Relaxed structures from a DFT study of these cases:
- N on O's site with added H near the interface of amorphous Al2O3 on bixbyite In2O3(001)
- N on O's site near the interface of amorphous Al2O3 on bixbyite In2O3(001)

They can include metastable forms and reference structures, such as a clean host or a free molecule. Learned potentials proposed many of the starting structures, and made any amorphous part.

A periodic cell (Al44HIn48NO137, charge +2), relaxed in r2SCAN:
231
Lattice="10.1571 0 0 0 10.1571 0 0 0 26.5713" pbc="T T T"
O 6.669 4.115 0.047
O 2.155 4.525 0.156
O 3.908 9.36 0.306
In 2.644 7.725 0.949
In 0.168 4.944 1.019
In 7.942 2.699 1.147
In 0.212 9.783 1.063
In 2.756 2.73 1.197
In 5.302 5.401 1.187
In 7.622 7.71 1.178
In 5.287 0.501 1.269
O 9.327 1.222 2.06
O 1.217 6.396 2.1
O 6.329 9.066 2.133
O 4.25 3.964 2.195
O 3.995 6.744 2.302
O 1.727 9.12 2.398
O 3.68 1.282 2.536
O 8.808 4.141 2.461
O 6.765 6.279 2.494
O 9.093 8.633 2.467
O 6.531 1.716 2.589
O 1.396 3.615 2.57
In 7.845 0.103 3.33
In 2.691 5.202 3.302
In 10.016 2.665 3.666
In 0.498 7.727 3.651
In 5.524 7.713 3.661
In 4.946 2.636 3.758
In 2.678 0.116 3.987
In 7.805 5.198 4.038
O 4.015 8.687 4.734
O 8.775 1.256 4.845
O 1.376 1.691 4.8
O 6.469 3.648 4.809
O 1.745 6.325 4.847
O 9.119 6.782 4.78
O 6.803 9.162 4.835
O 3.677 4.104 4.877
O 9.233 4.007 5.233
O 6.34 6.408 5.217
O 1.265 9.088 5.197
O 4.115 1.302 5.26
In 0.173 0.477 6.213
In 2.709 2.674 6.215
In 7.802 2.676 6.221
In 5.246 4.87 6.227
In 0.172 5.558 6.21
In 2.69 7.749 6.205
In 7.773 7.756 6.192
In 5.248 9.94 6.195
O 6.356 1.342 7.164
O 1.286 4.02 7.185
O 4.119 6.411 7.172
O 9.198 9.1 7.16
O 6.821 4.104 7.548
O 8.747 6.335 7.532
O 3.66 9.181 7.523
O 1.736 1.26 7.57
O 9.138 1.708 7.629
O 4.049 3.631 7.649
O 1.357 6.793 7.634
O 6.435 8.727 7.602
In 7.763 0.151 8.387
In 2.704 5.202 8.404
In 4.9 7.769 8.724
In 9.954 7.761 8.733
In 0.517 2.683 8.756
In 5.595 2.686 8.771
In 2.715 0.157 9.09
In 7.785 5.231 9.083
O 6.442 6.817 9.835
O 6.812 1.268 9.934
O 4.035 1.724 9.933
O 9.135 3.646 9.866
O 3.674 6.332 9.923
O 1.32 8.76 9.868
O 8.73 9.199 9.921
O 1.731 4.105 9.971
O 6.385 4.056 10.302
O 9.213 6.422 10.314
O 4.113 9.125 10.285
O 1.282 1.338 10.359
In 2.674 7.731 11.169
In 5.209 0.516 11.321
In 2.697 2.686 11.344
In 7.801 2.705 11.274
In 0.149 4.859 11.296
In 5.289 5.609 11.286
In 7.762 7.782 11.277
In 0.115 9.995 11.256
O 4.153 4.054 12.175
O 6.326 9.136 12.222
O 1.235 6.398 12.319
O 9.218 1.37 12.374
O 6.441 1.81 12.627
O 6.831 6.385 12.617
O 9.187 8.774 12.628
O 8.76 4.122 12.653
O 4.046 6.885 12.661
O 1.38 3.644 12.767
N 1.929 9.041 12.822
O 3.636 1.358 12.859
H 2.711 8.515 13.252
In 7.713 0.148 13.416
In 2.741 5.287 13.382
In 4.958 2.801 13.826
In 9.979 2.775 13.937
In 0.44 7.722 13.861
In 5.51 7.793 13.924
In 7.895 5.342 14.168
In 2.542 0.253 14.386
O 3.898 4.372 14.838
O 8.925 7.029 14.903
O 6.979 9.008 14.869
O 4.146 9.111 15.015
O 6.726 3.618 15.063
O 8.663 1.16 15.204
O 5.771 1.322 15.203
O 1.024 1.515 15.167
O 2.074 6.361 15.23
O 6.128 6.206 15.26
O 9.363 4.221 15.376
O 1.075 8.977 15.508
Al 7.242 2.045 15.788
Al 7.973 8.117 15.954
Al 4.761 0.217 16.085
Al 10.095 0.231 16.146
Al 5.983 4.764 16.225
O 3.31 1.229 16.325
Al 3.079 5.019 16.298
O 1.635 3.961 16.474
Al 1.693 7.401 16.677
Al 1.875 2.168 16.809
Al 0.07 4.833 16.775
O 9.082 9.105 16.957
O 4.619 4.13 17.163
O 0.155 6.562 17.264
O 7.436 4.905 17.369
O 7.004 7.653 17.351
O 5.623 10.009 17.54
O 0.574 1.143 17.588
O 7.316 2.124 17.555
O 3.018 6.295 17.586
O 1.409 8.597 18.024
Al 7.997 3.536 18.422
O 9.771 4.003 18.388
Al 7.425 6.33 18.386
Al 9.812 8.143 18.359
O 2.398 2.836 18.548
Al 5.844 8.454 18.49
Al 4.126 3.252 18.598
Al 6.524 0.89 18.71
O 4.161 8.245 18.972
Al 0.699 0.725 19.316
Al 3.771 6.439 19.296
O 5.918 6.524 19.251
Al 2.552 8.778 19.327
O 4.995 1.863 19.393
O 8.73 6.964 19.441
Al 1.06 3.602 19.49
O 6.81 9.445 19.582
O 6.896 3.969 19.72
O 4.168 4.607 19.713
O 9.71 9.523 19.657
O 2.402 0.305 19.796
O 7.689 1.481 20.035
O 2.164 7.26 20.13
O 0.246 2.196 20.241
Al 5.858 5.304 20.611
O 1.78 4.722 20.662
Al 8.195 9.88 20.669
Al 3.907 1.024 20.77
Al 6.462 2.583 20.9
O 4.349 6.356 21.214
Al 8.45 6.819 21.245
O 3.062 2.436 21.541
Al 3.581 4.234 21.487
Al 1.498 6.318 21.455
O 5.528 1.212 21.725
Al 9.264 2.299 21.652
O 5.397 3.936 21.783
O 7.173 5.751 21.763
O 7.845 8.412 21.804
O 3.699 9.488 21.768
O 9.94 6.154 21.967
O 9.103 0.563 22.061
O 7.742 3.015 22.081
Al 3.949 7.738 22.199
O 0.167 3.388 22.632
O 2.308 7.303 22.754
Al 1.865 2.797 22.916
O 1.443 0.925 22.963
Al 6.819 4.218 23.077
O 2.792 4.471 23.079
Al 2.897 10.137 23.192
Al 10.112 0.046 23.41
Al 9.858 4.972 23.39
Al 6.948 8.326 23.355
Al 5.697 1.166 23.462
O 5.202 7.816 23.504
O 0.044 8.529 23.945
O 6.885 10.03 24.008
O 4.087 0.873 24.128
O 6.14 2.718 24.137
O 8.297 4.698 24.137
O 5.903 5.341 24.242
O 0.836 5.798 24.509
O 7.857 7.316 24.457
Al 1.696 7.618 24.487
O 2.499 9.251 24.614
O 1.734 2.988 24.694
O 9.482 1.02 24.818
Al 2.444 4.775 24.921
Al 4.876 6.648 24.89
O 3.147 6.701 25.282
Al 7.9 0.368 25.399
Al 7.414 5.691 25.378
Al 9.381 7.744 25.393
Al 0.502 2.157 25.599
O 4.237 4.459 25.604
Al 3.235 0.373 25.737
Al 5.449 3.085 25.701
O 6.013 6.789 26.306
O 0.866 7.999 26.286
O 8.568 9.141 26.32
O 6.897 1.312 26.45
O 4.27 1.895 26.459
O 9.679 3.229 26.547
O 8.786 6.309 26.543
O 1.616 1.064 26.555

A periodic cell (Al44HIn48NO137, charge +2), relaxed in r2SCAN:
231
Lattice="10.1571 0 0 0 10.1571 0 0 0 26.5713" pbc="T T T"
O 6.681 4.115 0.048
O 2.15 4.535 0.16
O 3.919 9.367 0.312
In 0.177 4.949 1.021
In 2.654 7.736 0.955
In 7.95 2.704 1.147
In 0.223 9.793 1.066
In 2.767 2.744 1.194
In 5.314 5.41 1.185
In 7.634 7.718 1.175
In 5.297 0.512 1.271
O 9.337 1.231 2.063
O 1.223 6.409 2.106
O 6.342 9.077 2.132
O 4.258 3.978 2.195
O 4.007 6.756 2.301
O 1.736 9.134 2.4
O 3.69 1.298 2.534
O 8.814 4.153 2.462
O 6.774 6.293 2.494
O 9.101 8.644 2.466
O 6.539 1.73 2.592
O 1.405 3.628 2.571
In 7.855 0.117 3.331
In 2.697 5.219 3.302
In 10.021 2.685 3.666
In 0.506 7.745 3.654
In 5.532 7.732 3.66
In 4.956 2.656 3.759
In 2.684 0.141 3.987
In 7.814 5.22 4.039
O 4.023 8.711 4.731
O 8.78 1.279 4.845
O 1.384 1.719 4.797
O 6.474 3.675 4.809
O 1.754 6.349 4.849
O 9.123 6.807 4.786
O 6.809 9.184 4.838
O 3.687 4.131 4.878
O 9.241 4.033 5.235
O 6.346 6.434 5.218
O 1.27 9.114 5.195
O 4.12 1.329 5.261
In 0.179 0.506 6.212
In 2.715 2.709 6.215
In 7.806 2.704 6.219
In 5.248 4.903 6.229
In 0.175 5.588 6.212
In 2.699 7.78 6.203
In 7.776 7.783 6.199
In 5.255 9.967 6.195
O 6.36 1.372 7.162
O 1.296 4.06 7.189
O 4.126 6.447 7.185
O 9.202 9.132 7.162
O 6.827 4.137 7.546
O 8.755 6.37 7.543
O 3.666 9.216 7.517
O 1.739 1.296 7.553
O 9.141 1.742 7.626
O 1.358 6.829 7.623
O 6.439 8.757 7.611
O 4.048 3.673 7.654
In 7.774 0.183 8.386
In 2.71 5.259 8.417
In 0.513 2.734 8.747
In 4.892 7.811 8.739
In 9.965 7.799 8.741
In 5.597 2.721 8.761
In 2.706 0.19 9.075
In 7.787 5.266 9.085
O 6.441 6.847 9.84
O 1.355 8.77 9.838
O 6.822 1.309 9.925
O 4.033 1.764 9.927
O 9.136 3.697 9.867
O 8.738 9.237 9.933
O 1.725 4.182 9.976
O 3.66 6.399 9.955
O 1.267 1.409 10.317
O 6.38 4.089 10.298
O 9.216 6.468 10.326
O 4.124 9.179 10.286
In 5.237 0.558 11.293
In 2.692 2.744 11.319
In 7.801 2.749 11.273
In 0.152 4.926 11.304
In 5.277 5.634 11.283
In 2.705 7.81 11.271
In 7.748 7.81 11.286
In 0.093 10.049 11.272
H 2.481 10.122 11.991
O 4.149 4.077 12.177
O 6.308 9.162 12.224
O 9.175 1.412 12.375
O 1.232 6.504 12.396
N 1.862 9.459 12.464
O 6.429 1.843 12.62
O 8.763 4.166 12.649
O 6.812 6.404 12.63
O 1.373 3.716 12.745
O 4.043 6.885 12.684
O 9.136 8.776 12.654
O 3.621 1.376 12.855
In 7.689 0.163 13.421
In 2.744 5.315 13.409
In 4.942 2.795 13.826
In 9.993 2.797 13.911
In 0.356 7.719 13.87
In 5.493 7.794 13.935
In 7.861 5.335 14.171
In 2.515 0.168 14.359
O 3.857 4.307 14.834
O 6.966 9.005 14.877
O 8.896 6.984 14.951
O 4.133 9.098 15.009
O 1.04 1.571 15.146
O 6.718 3.618 15.069
O 8.648 1.166 15.197
O 5.769 1.314 15.195
O 6.078 6.188 15.284
O 2.136 6.347 15.299
O 0.957 9.118 15.27
O 9.347 4.195 15.376
Al 7.233 2.047 15.784
Al 7.968 8.118 15.953
Al 4.757 0.206 16.073
Al 10.069 0.271 16.082
O 3.297 1.19 16.311
Al 6.008 4.751 16.256
Al 3.113 4.934 16.317
O 1.628 3.944 16.491
Al 1.872 2.147 16.778
Al 0.047 4.775 16.782
Al 1.769 7.184 16.824
O 9.119 9.086 16.924
O 4.641 4.074 17.163
O 0.17 6.495 17.299
O 7.459 4.888 17.388
O 7.023 7.642 17.356
O 5.624 9.993 17.531
O 0.577 1.121 17.563
O 7.311 2.11 17.552
O 3.05 6.17 17.663
O 1.459 8.55 17.939
Al 9.837 8.139 18.329
Al 8.004 3.502 18.44
O 9.773 3.963 18.4
Al 7.45 6.321 18.395
O 2.41 2.812 18.545
Al 5.855 8.442 18.48
Al 4.136 3.221 18.613
Al 6.527 0.874 18.704
O 4.174 8.208 18.948
Al 0.719 0.728 19.295
Al 3.81 6.409 19.341
O 5.938 6.497 19.254
Al 2.566 8.759 19.287
O 5.002 1.829 19.394
O 8.755 6.966 19.437
Al 1.081 3.59 19.491
O 6.827 9.43 19.571
O 9.744 9.509 19.625
O 6.905 3.94 19.73
O 4.202 4.572 19.734
O 2.416 0.279 19.769
O 7.706 1.466 20.022
O 2.169 7.258 20.115
O 0.271 2.182 20.241
Al 5.888 5.277 20.619
O 1.806 4.715 20.656
Al 8.222 9.865 20.652
Al 3.924 1 20.77
Al 6.488 2.56 20.913
O 4.369 6.353 21.211
Al 8.475 6.812 21.242
Al 1.517 6.314 21.446
O 3.08 2.414 21.542
Al 3.608 4.204 21.498
O 5.55 1.197 21.729
Al 9.297 2.287 21.658
O 5.424 3.921 21.8
O 7.205 5.736 21.756
O 7.865 8.405 21.796
O 3.715 9.484 21.766
O 9.132 0.546 22.046
O 9.963 6.147 21.962
O 7.77 2.994 22.088
Al 3.969 7.734 22.203
O 0.194 3.383 22.629
O 2.327 7.297 22.745
Al 1.887 2.787 22.926
O 1.46 0.921 22.968
Al 6.849 4.205 23.087
O 2.817 4.454 23.082
Al 2.914 10.134 23.193
Al 10.129 0.039 23.41
Al 9.884 4.968 23.388
Al 6.97 8.32 23.352
Al 5.715 1.159 23.469
O 5.224 7.807 23.5
O 0.066 8.524 23.943
O 6.904 10.024 24.007
O 4.101 0.874 24.127
O 6.163 2.71 24.145
O 8.327 4.689 24.139
O 5.941 5.339 24.234
O 0.859 5.798 24.503
O 7.883 7.313 24.452
Al 1.717 7.612 24.484
O 2.52 9.245 24.613
O 1.746 2.987 24.7
O 9.494 1.02 24.81
Al 2.463 4.776 24.93
Al 4.896 6.628 24.885
O 3.167 6.696 25.27
Al 7.916 0.366 25.401
Al 7.437 5.691 25.373
Al 9.403 7.742 25.394
Al 0.511 2.158 25.602
O 4.249 4.464 25.607
Al 3.246 0.375 25.739
Al 5.455 3.097 25.698
O 6.032 6.789 26.3
O 0.886 7.996 26.284
O 8.59 9.14 26.317
O 6.916 1.3 26.459
O 4.281 1.901 26.457
O 8.803 6.311 26.544
O 1.625 1.063 26.553
O 9.688 3.228 26.55

A periodic cell (Al44HIn48NO137, charge +3, net moment 1 μB), relaxed in r2SCAN:
231
Lattice="10.1571 0 0 0 10.1571 0 0 0 26.5713" pbc="T T T"
O 6.694 4.159 0.051
O 2.121 4.553 0.161
O 3.913 9.378 0.3
In 0.19 4.979 0.997
In 2.653 7.749 0.963
In 0.226 9.819 1.061
In 7.962 2.742 1.153
In 2.761 2.787 1.18
In 5.314 5.432 1.18
In 7.634 7.744 1.18
In 5.279 0.523 1.274
O 9.335 1.252 2.054
O 1.234 6.433 2.103
O 6.34 9.101 2.135
O 4.271 3.995 2.187
O 4.015 6.774 2.309
O 1.741 9.157 2.397
O 3.689 1.322 2.53
O 8.834 4.174 2.463
O 6.781 6.309 2.493
O 9.108 8.664 2.463
O 6.546 1.74 2.574
O 1.423 3.644 2.591
In 7.861 0.13 3.318
In 2.705 5.23 3.29
In 10.043 2.694 3.65
In 0.518 7.754 3.639
In 4.965 2.665 3.74
In 5.546 7.735 3.654
In 2.705 0.145 3.973
In 7.833 5.227 4.022
O 4.047 8.717 4.733
O 8.804 1.273 4.832
O 1.403 1.715 4.792
O 6.492 3.672 4.795
O 1.773 6.35 4.845
O 9.146 6.806 4.778
O 6.836 9.182 4.84
O 3.704 4.134 4.873
O 9.258 4.031 5.229
O 6.367 6.434 5.217
O 1.301 9.108 5.187
O 4.149 1.329 5.256
In 0.217 0.5 6.178
In 2.737 2.702 6.192
In 7.833 2.695 6.184
In 5.269 4.894 6.197
In 0.205 5.579 6.188
In 2.72 7.772 6.182
In 7.805 7.769 6.182
In 5.282 9.961 6.18
O 6.4 1.356 7.149
O 9.258 9.109 7.149
O 1.318 4.045 7.179
O 4.151 6.428 7.168
O 6.855 4.13 7.525
O 8.787 6.362 7.536
O 3.709 9.191 7.52
O 1.779 1.28 7.553
O 9.183 1.731 7.591
O 1.393 6.81 7.612
O 6.479 8.747 7.618
O 4.068 3.659 7.652
In 7.863 0.149 8.321
In 2.729 5.249 8.388
In 0.544 2.705 8.714
In 5.64 2.725 8.702
In 4.928 7.759 8.701
In 10.014 7.777 8.725
In 2.729 0.15 9.056
In 7.824 5.242 9.056
O 6.965 1.33 9.835
O 6.473 6.812 9.837
O 1.393 8.756 9.833
O 4.125 1.703 9.941
O 9.164 3.653 9.857
O 3.68 6.372 9.95
O 1.764 4.147 9.954
O 8.778 9.213 9.952
O 1.322 1.379 10.32
O 6.407 4.056 10.288
O 9.26 6.423 10.309
O 4.163 9.132 10.279
In 5.496 0.425 11.006
In 2.734 2.712 11.24
In 5.294 5.599 11.246
In 7.816 2.731 11.27
In 0.178 4.857 11.266
In 7.824 7.741 11.267
In 2.724 7.81 11.264
In 0.179 10.003 11.276
O 4.178 3.997 12.168
O 6.371 9.1 12.186
O 1.254 6.402 12.346
O 9.169 1.342 12.367
O 6.358 1.749 12.555
O 8.787 4.111 12.64
O 6.859 6.352 12.624
N 1.761 9.273 12.64
O 1.405 3.602 12.719
O 4.069 6.831 12.66
O 9.19 8.688 12.71
H 4.105 0.615 12.934
O 3.49 1.347 13.081
In 7.707 0.108 13.41
In 2.755 5.249 13.352
In 4.974 2.814 13.843
In 10.023 2.694 13.871
In 0.459 7.635 13.85
In 5.51 7.719 13.912
In 7.841 5.249 14.159
In 2.409 10.128 14.508
O 3.816 4.298 14.829
O 7.021 8.892 14.822
O 4.17 9.061 14.982
O 6.653 3.579 15.081
O 8.959 6.926 15.063
O 8.599 1.085 15.213
O 5.743 1.257 15.191
O 0.967 1.399 15.175
O 2.07 6.335 15.223
O 9.249 4.029 15.326
O 6.13 6.154 15.259
O 0.957 8.853 15.529
Al 7.205 2.007 15.788
Al 7.923 8.088 16.029
Al 4.736 0.159 16.101
Al 9.999 0.225 16.163
Al 5.976 4.754 16.277
Al 2.986 4.941 16.285
O 3.246 1.091 16.357
O 1.558 3.837 16.371
Al 10.128 4.607 16.701
Al 1.534 7.285 16.682
Al 1.845 2.082 16.802
O 10.089 6.395 16.962
O 9 9.12 17.014
O 4.557 4.152 17.154
O 7.428 4.867 17.397
O 6.971 7.597 17.385
O 7.238 2.094 17.545
O 0.531 1.101 17.611
O 5.566 9.914 17.567
O 2.682 6.109 17.669
O 1.259 8.445 18.055
O 9.73 3.955 18.372
Al 7.504 6.305 18.422
O 2.351 2.853 18.52
Al 7.939 3.46 18.472
Al 9.677 8.36 18.511
Al 4.088 3.257 18.601
Al 5.8 8.343 18.588
Al 6.435 0.86 18.714
O 4.055 8.05 18.892
Al 2.498 8.757 19.289
Al 0.69 0.81 19.368
O 4.921 1.842 19.355
Al 3.413 6.323 19.384
O 6.111 6.629 19.405
O 8.827 7.012 19.442
Al 1.044 3.65 19.487
O 6.753 9.455 19.621
O 2.381 0.292 19.744
O 6.848 3.999 19.724
O 4.163 4.625 19.694
O 9.655 9.664 19.726
O 7.628 1.53 19.991
O 2.043 7.333 20.21
O 0.238 2.268 20.279
O 1.795 4.83 20.578
Al 5.846 5.369 20.631
Al 8.117 9.966 20.727
Al 3.893 1.045 20.772
Al 6.461 2.638 20.923
O 4.253 6.348 21.208
Al 8.435 6.853 21.276
O 3.045 2.479 21.514
Al 3.599 4.271 21.51
Al 1.468 6.346 21.552
O 5.526 1.253 21.71
Al 9.286 2.368 21.725
O 3.686 9.52 21.748
O 5.389 3.978 21.79
O 7.163 5.784 21.798
O 7.843 8.458 21.812
O 9.913 6.171 22.006
O 9.06 0.635 22.091
O 7.752 3.082 22.069
Al 3.932 7.765 22.201
O 0.189 3.446 22.661
O 2.306 7.354 22.795
O 1.431 0.949 22.931
Al 1.877 2.826 22.934
Al 6.818 4.274 23.101
O 2.75 4.521 23.056
Al 2.88 10.153 23.192
Al 10.099 0.081 23.419
Al 9.85 5.009 23.447
Al 6.945 8.362 23.367
Al 5.685 1.198 23.457
O 5.199 7.855 23.48
O 0.036 8.568 23.947
O 6.875 10.068 24.006
O 4.071 0.91 24.104
O 6.158 2.742 24.116
O 8.291 4.722 24.164
O 5.89 5.378 24.259
O 0.846 5.838 24.526
O 7.85 7.35 24.459
Al 1.697 7.647 24.529
O 2.496 9.284 24.625
O 1.758 3.001 24.701
O 9.482 1.066 24.813
Al 4.895 6.706 24.887
Al 2.459 4.802 24.961
O 3.169 6.708 25.291
Al 7.892 0.429 25.396
Al 7.404 5.718 25.395
Al 9.368 7.793 25.397
Al 0.508 2.194 25.614
O 4.281 4.409 25.573
Al 3.234 0.407 25.744
Al 5.527 3.043 25.725
O 6.014 6.835 26.313
O 0.865 8.032 26.287
O 8.556 9.2 26.319
O 6.865 1.406 26.409
O 4.27 1.904 26.458
O 9.666 3.254 26.541
O 8.788 6.354 26.542
O 1.615 1.089 26.557

A periodic cell (Al44HIn48NO137, charge +3, net moment 1 μB), relaxed in r2SCAN:
231
Lattice="10.1571 0 0 0 10.1571 0 0 0 26.5713" pbc="T T T"
O 6.715 4.121 0.057
O 2.135 4.547 0.164
O 3.906 9.341 0.319
In 0.194 4.949 0.996
In 2.637 7.725 0.974
In 0.221 9.796 1.066
In 7.965 2.713 1.164
In 2.761 2.769 1.173
In 5.31 5.401 1.165
In 7.63 7.714 1.171
In 5.267 0.497 1.29
O 9.33 1.228 2.074
O 1.218 6.41 2.121
O 6.338 9.076 2.133
O 4.263 3.978 2.193
O 4.005 6.75 2.308
O 1.727 9.137 2.412
O 3.673 1.305 2.54
O 8.826 4.158 2.472
O 6.765 6.292 2.49
O 9.094 8.642 2.465
O 6.532 1.721 2.585
O 1.416 3.62 2.591
In 7.851 0.114 3.325
In 2.687 5.218 3.296
In 0.499 7.743 3.648
In 5.521 7.726 3.649
In 4.947 2.655 3.747
In 10.024 2.692 3.662
In 2.672 0.145 3.982
In 7.81 5.221 4.024
O 4.021 8.715 4.742
O 8.772 1.277 4.847
O 1.372 1.714 4.814
O 6.464 3.675 4.804
O 9.116 6.81 4.788
O 6.803 9.186 4.841
O 3.68 4.132 4.881
O 1.75 6.347 4.866
O 9.23 4.035 5.242
O 6.339 6.435 5.218
O 1.265 9.113 5.202
O 4.112 1.331 5.268
In 0.172 0.505 6.198
In 2.705 2.708 6.203
In 7.796 2.703 6.196
In 5.238 4.904 6.206
In 0.165 5.595 6.199
In 2.688 7.786 6.194
In 7.767 7.781 6.185
In 5.245 9.964 6.184
O 6.349 1.371 7.161
O 1.285 4.067 7.18
O 4.12 6.45 7.182
O 9.202 9.129 7.167
O 6.812 4.136 7.542
O 8.748 6.375 7.544
O 1.726 1.3 7.575
O 9.128 1.742 7.619
O 1.354 6.851 7.647
O 6.428 8.757 7.615
O 3.657 9.213 7.551
O 4.031 3.673 7.658
In 7.773 0.179 8.349
In 2.7 5.27 8.379
In 0.488 2.741 8.716
In 5.592 2.728 8.729
In 4.884 7.8 8.728
In 9.953 7.801 8.737
In 2.692 0.193 9.084
In 7.765 5.27 9.065
O 6.424 6.849 9.85
O 6.846 1.321 9.903
O 4.045 1.761 9.946
O 9.116 3.691 9.866
O 1.696 4.209 9.941
O 1.327 8.791 9.923
O 8.719 9.244 9.929
O 3.656 6.376 9.958
O 1.271 1.425 10.341
O 6.352 4.089 10.303
O 9.192 6.465 10.313
O 4.081 9.168 10.334
In 5.318 0.515 11.194
In 2.682 2.834 11.228
In 0.049 10.092 11.239
In 7.768 2.763 11.27
In 0.121 4.92 11.28
In 5.262 5.633 11.284
In 2.684 7.763 11.264
In 7.761 7.791 11.279
O 4.14 4.039 12.225
O 6.337 9.15 12.214
H 2.884 0.573 12.257
O 1.214 6.465 12.334
O 9.133 1.417 12.381
O 6.352 1.825 12.604
O 8.731 4.169 12.647
O 6.789 6.407 12.638
O 9.188 8.76 12.648
N 1.731 9.339 12.581
O 1.363 3.7 12.723
O 4.016 6.861 12.701
O 3.438 1.203 12.762
In 7.699 0.137 13.419
In 2.678 5.325 13.448
In 5.003 2.893 13.832
In 9.97 2.822 13.9
In 0.366 7.622 13.924
In 5.474 7.774 13.942
In 7.84 5.347 14.175
In 2.43 0.168 14.526
O 3.77 4.284 14.855
O 6.912 9.027 14.89
O 8.831 7.005 14.951
O 4.095 9.117 14.987
O 6.705 3.627 15.08
O 8.584 1.181 15.192
O 5.675 1.363 15.186
O 0.99 1.638 15.188
O 1.905 6.54 15.152
O 0.782 9.233 15.182
O 6.026 6.157 15.291
O 9.331 4.213 15.362
Al 7.171 2.041 15.793
Al 7.934 8.14 15.962
Al 4.733 0.202 16.079
Al 9.972 0.326 16.108
O 3.24 1.158 16.346
Al 6.052 4.76 16.314
Al 3.178 4.755 16.432
O 1.599 3.96 16.5
Al 1.822 2.15 16.825
Al 10.148 4.753 16.808
Al 1.735 7.097 16.827
O 9.085 9.099 16.937
O 4.684 3.99 17.182
O 0.133 6.462 17.321
O 7.495 4.869 17.411
O 7.016 7.616 17.355
O 7.275 2.101 17.545
O 5.633 9.976 17.505
O 0.528 1.127 17.591
O 3.064 6.121 17.582
O 1.449 8.519 17.871
Al 9.823 8.134 18.329
O 9.762 3.923 18.417
Al 7.46 6.311 18.413
O 2.406 2.824 18.536
Al 7.996 3.448 18.485
Al 5.851 8.422 18.473
Al 6.506 0.856 18.709
Al 4.148 3.18 18.665
O 4.155 8.184 18.884
O 5.922 6.476 19.231
Al 2.55 8.744 19.233
Al 0.699 0.719 19.326
Al 3.81 6.4 19.336
O 4.974 1.771 19.385
O 8.751 6.97 19.444
Al 1.075 3.581 19.521
O 6.81 9.419 19.569
O 9.739 9.494 19.624
O 2.4 0.255 19.743
O 6.86 3.923 19.722
O 4.184 4.566 19.732
O 7.696 1.472 19.99
O 2.156 7.23 20.052
O 0.272 2.174 20.266
Al 5.881 5.28 20.63
O 1.805 4.711 20.663
Al 8.213 9.863 20.656
Al 3.922 0.972 20.783
Al 6.499 2.561 20.934
O 4.371 6.371 21.187
Al 8.476 6.814 21.255
Al 1.512 6.32 21.427
O 3.077 2.399 21.527
Al 3.605 4.185 21.514
O 5.56 1.192 21.723
Al 9.32 2.294 21.705
O 7.2 5.742 21.743
O 5.42 3.92 21.802
O 7.869 8.411 21.793
O 3.711 9.485 21.756
O 9.127 0.547 22.042
O 9.966 6.145 21.954
O 7.787 3.013 22.077
Al 3.976 7.737 22.201
O 0.215 3.387 22.649
O 2.326 7.3 22.713
O 1.458 0.91 22.967
Al 1.905 2.777 22.953
Al 6.846 4.208 23.106
O 2.836 4.428 23.095
Al 2.908 10.118 23.197
Al 10.124 0.032 23.413
Al 9.894 4.975 23.398
Al 6.982 8.331 23.354
Al 5.708 1.151 23.466
O 5.236 7.825 23.482
O 0.069 8.52 23.941
O 6.903 10.028 24.007
O 4.093 0.868 24.122
O 6.186 2.695 24.129
O 8.331 4.697 24.134
O 5.928 5.333 24.254
O 0.875 5.801 24.494
O 7.881 7.318 24.453
Al 1.724 7.581 24.477
O 2.538 9.212 24.608
O 1.76 2.97 24.72
O 9.486 1.028 24.797
Al 4.927 6.663 24.869
Al 2.491 4.766 24.954
O 3.197 6.644 25.229
Al 7.905 0.394 25.399
Al 7.438 5.684 25.377
Al 9.401 7.754 25.396
Al 0.506 2.154 25.608
O 4.311 4.367 25.61
Al 3.237 0.356 25.745
Al 5.553 2.993 25.739
O 6.034 6.801 26.305
O 0.891 7.988 26.282
O 8.58 9.165 26.318
O 6.874 1.366 26.417
O 1.613 1.04 26.548
O 4.274 1.865 26.468
O 8.806 6.32 26.54
O 9.677 3.209 26.556
